Relaxed crystal structures

Ba4ZrS6 (R-3c), relaxed in r2SCAN:
{"group": "R-3c", "cell": {"a": 12.095, "c": 15.042}, "sites": [["Ba", "6a", 0, 0, 0.25], ["Ba", "18e", 0.3723, 0, 0.25], ["Zr", "6b", 0, 0, 0], ["S", "36f", 0.0265, 0.187, 0.3998]]}

Ba4ZrSe6 (R-3c), relaxed in r2SCAN:
{"group": "R-3c", "cell": {"a": 12.547, "c": 15.587}, "sites": [["Ba", "6a", 0, 0, 0.25], ["Ba", "18e", 0.3748, 0, 0.25], ["Zr", "6b", 0, 0, 0], ["Se", "36f", 0.0281, 0.1897, 0.3988]]}

Ba3PtZrS6 (C2/c), relaxed in r2SCAN:
{"group": "C2/c", "cell": {"a": 11.293, "b": 12.478, "c": 8.27, "beta": 95.04}, "sites": [["Ba", "8f", 0.3127, 0.0595, 0.6399], ["Ba", "4e", 0, 0.112, 0.25], ["Zr", "4c", 0.25, 0.25, 0], ["Pt", "4e", 0, 0.6741, 0.25], ["S", "8f", 0.4524, 0.162, 0.964], ["S", "8f", 0.2937, 0.1849, 0.2965], ["S", "8f", 0.3607, 0.4241, 0.0741]]}

Ba3PbZrS6 (R-3c), relaxed in r2SCAN:
{"group": "R-3c", "cell": {"a": 12.103, "c": 14.575}, "sites": [["Pb", "6a", 0, 0, 0.25], ["Ba", "18e", 0.3711, 0, 0.25], ["Zr", "6b", 0, 0, 0], ["S", "36f", 0.0255, 0.1843, 0.3954]]}

Ba3PtZrS6 (Cc), relaxed in r2SCAN:
{"group": "Cc", "cell": {"a": 11.289, "b": 12.492, "c": 8.268, "beta": 95.08}, "sites": [["Ba", "4a", 0.3127, 0.0623, 0.6399], ["Ba", "4a", 0.6873, 0.0576, 0.8599], ["Ba", "4a", 0.0021, 0.1117, 0.2482], ["Zr", "4a", 0.2558, 0.2493, 0.0055], ["Pt", "4a", 0.9944, 0.6741, 0.2449], ["S", "4a", 0.454, 0.165, 0.957], ["S", "4a", 0.5484, 0.1604, 0.5289], ["S", "4a", 0.2893, 0.1885, 0.3001], ["S", "4a", 0.7016, 0.1826, 0.2068], ["S", "4a", 0.363, 0.4249, 0.0745], ["S", "4a", 0.6426, 0.4239, 0.4271]]}

Ba3PtZrS6 (Cc), relaxed in r2SCAN:
{"group": "Cc", "cell": {"a": 11.486, "b": 12.14, "c": 8.438, "beta": 96.74}, "sites": [["Ba", "4a", 0.3175, 0.0622, 0.615], ["Ba", "4a", 0.6907, 0.0632, 0.8755], ["Ba", "4a", -0.0022, 0.131, 0.2417], ["Zr", "4a", 0.2438, 0.2527, 0.008], ["Pt", "4a", 0.547, 0.2932, 0.1535], ["S", "4a", 0.3858, 0.4143, 0.0862], ["S", "4a", 0.4515, 0.1659, 0.964], ["S", "4a", 0.2632, 0.1721, 0.2778], ["S", "4a", 0.2199, 0.3144, 0.7028], ["S", "4a", 0.1266, 0.092, 0.8691], ["S", "4a", 0.0685, 0.3638, 0.0502]]}

Ba3PtZrSe4S2 (Cc), relaxed in r2SCAN:
{"group": "Cc", "cell": {"a": 11.889, "b": 12.459, "c": 8.621, "beta": 95.63}, "sites": [["Ba", "4a", 0.3165, 0.0646, 0.612], ["Ba", "4a", 0.6859, 0.0584, 0.8752], ["Ba", "4a", 0.9986, 0.1356, 0.2479], ["Zr", "4a", 0.2386, 0.2524, 0.0205], ["Pt", "4a", 0.5459, 0.2931, 0.1549], ["Se", "4a", 0.3828, 0.4169, 0.094], ["Se", "4a", 0.4485, 0.1592, 0.9688], ["S", "4a", 0.2574, 0.1689, 0.2775], ["Se", "4a", 0.2208, 0.3154, 0.703], ["Se", "4a", 0.1225, 0.0896, 0.8748], ["S", "4a", 0.0701, 0.3615, 0.0595]]}

Ba3PtZrSe3S3 (Cc), relaxed in r2SCAN:
{"group": "Cc", "cell": {"a": 11.875, "b": 12.36, "c": 8.569, "beta": 96.46}, "sites": [["Ba", "4a", 0.3165, 0.0639, 0.613], ["Ba", "4a", 0.6868, 0.0592, 0.8712], ["Ba", "4a", 1.002, 0.1303, 0.2564], ["Zr", "4a", 0.2335, 0.2484, 0.0126], ["Pt", "4a", 0.551, 0.2953, 0.1624], ["Se", "4a", 0.3831, 0.4151, 0.0997], ["Se", "4a", 0.4515, 0.1611, 0.9747], ["S", "4a", 0.2583, 0.1682, 0.2756], ["Se", "4a", 0.2255, 0.3163, 0.701], ["S", "4a", 0.1315, 0.0902, 0.87], ["S", "4a", 0.0675, 0.3593, 0.054]]}

Ba3PtZrSe2S4 (Cc), relaxed in r2SCAN:
{"group": "Cc", "cell": {"a": 11.628, "b": 12.292, "c": 8.529, "beta": 96.16}, "sites": [["Ba", "4a", 0.317, 0.0641, 0.6135], ["Ba", "4a", 0.6984, 0.0627, 0.8786], ["Ba", "4a", 0.9963, 0.1349, 0.2383], ["Zr", "4a", 0.2436, 0.2569, 0.0149], ["Pt", "4a", 0.5476, 0.2925, 0.1533], ["S", "4a", 0.3882, 0.4116, 0.0856], ["Se", "4a", 0.4532, 0.1566, 0.9627], ["S", "4a", 0.261, 0.1736, 0.2789], ["S", "4a", 0.2196, 0.3119, 0.7069], ["Se", "4a", 0.1196, 0.0883, 0.8785], ["S", "4a", 0.0732, 0.3672, 0.0563]]}

Ba3PtZrSe2S4 (Cc), relaxed in HSEsol:
{"group": "Cc", "cell": {"a": 11.48, "b": 12.113, "c": 8.405, "beta": 96.02}, "sites": [["Ba", "4a", 0.317, 0.0632, 0.6135], ["Ba", "4a", 0.6986, 0.0622, 0.8765], ["Ba", "4a", 0.9952, 0.1356, 0.2347], ["Zr", "4a", 0.2434, 0.2565, 0.013], ["Pt", "4a", 0.5466, 0.2922, 0.1522], ["S", "4a", 0.3881, 0.4125, 0.0833], ["Se", "4a", 0.453, 0.1558, 0.9608], ["S", "4a", 0.2602, 0.1736, 0.2789], ["S", "4a", 0.219, 0.3122, 0.7052], ["Se", "4a", 0.1193, 0.087, 0.8764], ["S", "4a", 0.0722, 0.3675, 0.055]]}

Ba3PtZrSe2S4 (P21/c), relaxed in r2SCAN:
{"group": "P2_1/n", "cell": {"a": 11.648, "b": 12.285, "c": 8.558, "beta": 96.16}, "sites": [["Ba", "4e", 0.3211, 0.0595, 0.6208], ["Ba", "4e", 0.7026, 0.0693, 0.8856], ["Ba", "4e", 0.9971, 0.1347, 0.2688], ["Zr", "4e", 0.2433, 0.253, 0.0256], ["Pt", "4e", 0.5467, 0.2918, 0.1655], ["S", "4e", 0.385, 0.4078, 0.0998], ["Se", "4e", 0.4538, 0.1512, 0.9817], ["S", "4e", 0.2584, 0.1671, 0.2885], ["S", "4e", 0.2196, 0.31, 0.7201], ["Se", "4e", 0.1208, 0.0845, 0.8833], ["S", "4e", 0.0718, 0.3616, 0.0691]]}

Ba3PtZrSe2S4 (Cc), relaxed in r2SCAN:
{"group": "Cc", "cell": {"a": 11.459, "b": 12.608, "c": 8.377, "beta": 94.72}, "sites": [["Ba", "4a", 0.3127, 0.0579, 0.6399], ["Ba", "4a", 0.6762, 0.0524, 0.843], ["Ba", "4a", -0.004, 0.107, 0.2396], ["Zr", "4a", 0.2515, 0.2491, -0.0015], ["Pt", "4a", 0.9871, 0.6746, 0.2324], ["S", "4a", 0.4476, 0.1679, 0.948], ["S", "4a", 0.5445, 0.1596, 0.5115], ["Se", "4a", 0.2798, 0.1936, 0.3044], ["Se", "4a", 0.6988, 0.188, 0.1856], ["S", "4a", 0.3532, 0.4263, 0.0599], ["S", "4a", 0.6421, 0.4247, 0.4257]]}
